Relaxed structures: P4/nmm CaHI(001) on F-43m GaAs(100)

2 cells of CaHI(001) on 2 of GaAs(100), with [1-10] along [001]; the film is strained by −0.4% and −0.4% in the plane and +0.5% along its normal. The learned potential PET-MAD placed the film on the substrate, for up to three pairs of terminations. DFT then relaxed up to 6 Å on each side of the interface, with the rest of the substrate held and the rest of the film rigid, and the same atoms of each slab alone.

The interface (16 As, 12 Ca, 16 Ga, 12 H and 12 I atoms), relaxed in r2SCAN+rVV10:
68
Lattice="3.9949 3.9949 0 -3.9949 3.9949 0 0 0 60.48" pbc="T T F"
Ga -3.994 3.994 7.099
As -0.006 2.286 7.194
As -0.003 5.702 7.194
Ga 1.994 1.995 8.702
Ga 1.993 5.991 8.701
As -2 3.992 10.149
As 1.999 3.991 10.148
Ga 0 0 11.557
Ga 0 3.995 11.557
As 0 1.998 12.969
As 0 5.992 12.969
Ga -1.998 1.998 14.381
Ga 1.998 1.998 14.381
As -1.998 3.995 15.794
As 1.997 3.995 15.794
Ga 0 0 17.206
Ga 0 3.995 17.206
As 0 1.998 18.619
As 0 5.992 18.619
Ga -1.998 1.998 20.031
Ga 1.998 1.998 20.031
As -1.998 3.995 21.444
As 1.997 3.995 21.444
Ga 0 3.996 22.848
Ga -0.001 0.001 22.855
As -0.004 2.003 24.258
As -0.003 5.989 24.258
Ga 1.993 2 25.687
Ga 1.993 5.995 25.687
As -2.293 3.997 27.188
As 2.281 3.997 27.188
Ga -0.006 3.996 27.406
I -0.012 1.997 30.223
I -0.012 5.989 30.224
Ca -2.005 3.993 31.776
Ca 1.978 3.993 31.776
H 1.984 1.995 32.992
H -0.014 3.992 32.998
H 3.981 3.993 32.984
H 1.984 5.99 32.992
Ca -0.014 1.995 34.205
Ca -0.014 5.99 34.205
I -2.011 3.992 35.781
I 1.984 3.992 35.781
I -0.014 1.994 38.984
I -0.013 5.989 38.984
Ca -2.011 3.992 40.564
Ca 1.984 3.992 40.564
H 1.984 1.994 41.785
H -0.013 3.992 41.785
H 3.981 3.992 41.785
H 1.984 5.989 41.785
Ca -0.014 1.994 43.007
Ca -0.013 5.989 43.007
I -2.011 3.992 44.587
I 1.984 3.992 44.587
I -0.014 1.994 47.79
I -0.013 5.989 47.79
Ca -2.011 3.992 49.37
Ca 1.984 3.992 49.37
H 1.982 1.996 50.588
H -0.016 3.992 50.589
H 3.979 3.992 50.589
H 1.982 5.991 50.588
Ca -0.016 1.995 51.808
Ca -0.016 5.99 51.808
I -2.013 3.994 53.408
I 1.982 3.994 53.408

The strained slab of P4/nmm CaHI(001) alone (12 Ca, 12 H and 12 I atoms), relaxed in r2SCAN+rVV10:
36
Lattice="3.9949 3.9949 0 -3.9949 3.9949 0 0 0 38.4" pbc="T T F"
I -0.014 1.993 7.587
I -0.013 5.989 7.588
Ca -2.014 3.992 9.184
Ca 1.983 3.991 9.185
H 1.983 1.993 10.403
H -0.017 3.992 10.404
H 3.978 3.991 10.403
H 1.982 5.988 10.404
Ca -0.015 1.994 11.623
Ca -0.015 5.987 11.625
I -2.01 3.989 13.186
I 1.985 3.989 13.186
I -0.012 1.991 16.389
I -0.012 5.986 16.389
Ca -2.01 3.989 17.969
Ca 1.985 3.989 17.969
H 1.985 1.991 19.19
H -0.012 3.989 19.19
H 3.983 3.989 19.19
H 1.985 5.986 19.19
Ca -0.012 1.991 20.412
Ca -0.012 5.986 20.412
I -2.01 3.989 21.992
I 1.985 3.989 21.992
I -0.012 1.991 25.195
I -0.012 5.986 25.195
Ca -2.01 3.989 26.775
Ca 1.985 3.989 26.775
H 1.983 1.993 27.993
H -0.015 3.989 27.994
H 3.98 3.989 27.994
H 1.983 5.988 27.993
Ca -0.015 1.992 29.213
Ca -0.015 5.987 29.213
I -2.011 3.99 30.813
I 1.984 3.99 30.813

The interface (16 As, 12 Ca, 16 Ga, 12 H and 12 I atoms), relaxed in r2SCAN+rVV10:
68
Lattice="3.9949 3.9949 0 -3.9949 3.9949 0 0 0 64" pbc="T T F"
As 0.002 5.972 7.361
Ga -1.498 5.989 9.146
Ga 1.494 5.989 9.153
As -1.999 3.994 10.473
As 1.998 3.991 10.474
Ga 0 0.022 11.906
Ga -0.001 3.974 11.905
As 0 1.998 13.321
As 0 5.992 13.321
Ga -1.998 1.998 14.733
Ga 1.998 1.998 14.733
As -1.998 3.995 16.146
As 1.997 3.995 16.146
Ga 0 0 17.558
Ga 0 3.995 17.558
As 0 1.998 18.971
As 0 5.992 18.971
Ga -1.998 1.998 20.383
Ga 1.998 1.998 20.383
As -1.998 3.995 21.795
As 1.997 3.995 21.795
Ga 0 0 23.208
Ga 0 3.995 23.208
As 0 1.997 24.624
As -0.002 5.992 24.606
Ga -1.98 5.992 26.029
Ga 1.977 5.992 26.025
As -2.004 3.992 27.458
As 1.992 3.997 27.458
Ga -0.007 0.511 28.791
Ga -0.006 3.484 28.791
As 0.017 1.998 30.577
I -1.985 3.98 33.442
I 2.011 3.98 33.442
Ca 0.013 1.982 35.028
Ca 0.013 5.977 35.03
H 0.013 3.979 36.234
H -1.985 5.977 36.235
H 2.01 5.977 36.235
H 0.013 7.974 36.234
Ca -1.984 3.979 37.454
Ca 2.01 3.979 37.454
I 0.013 1.981 39.026
I 0.013 5.976 39.026
I -1.984 3.979 42.228
I 2.011 3.979 42.228
Ca 0.013 1.981 43.809
Ca 0.013 5.976 43.809
H 0.013 3.979 45.03
H -1.984 5.976 45.03
H 2.011 5.976 45.03
H 0.013 7.974 45.03
Ca -1.984 3.979 46.251
Ca 2.011 3.979 46.251
I 0.013 1.981 47.832
I 0.013 5.976 47.832
I -1.984 3.979 51.034
I 2.011 3.979 51.034
Ca 0.013 1.981 52.615
Ca 0.013 5.976 52.615
H 0.011 3.981 53.833
H -1.986 5.976 53.834
H 2.009 5.976 53.834
H 0.011 7.976 53.833
Ca -1.987 3.98 55.052
Ca 2.008 3.98 55.052
I 0.012 1.983 56.652
I 0.012 5.978 56.652
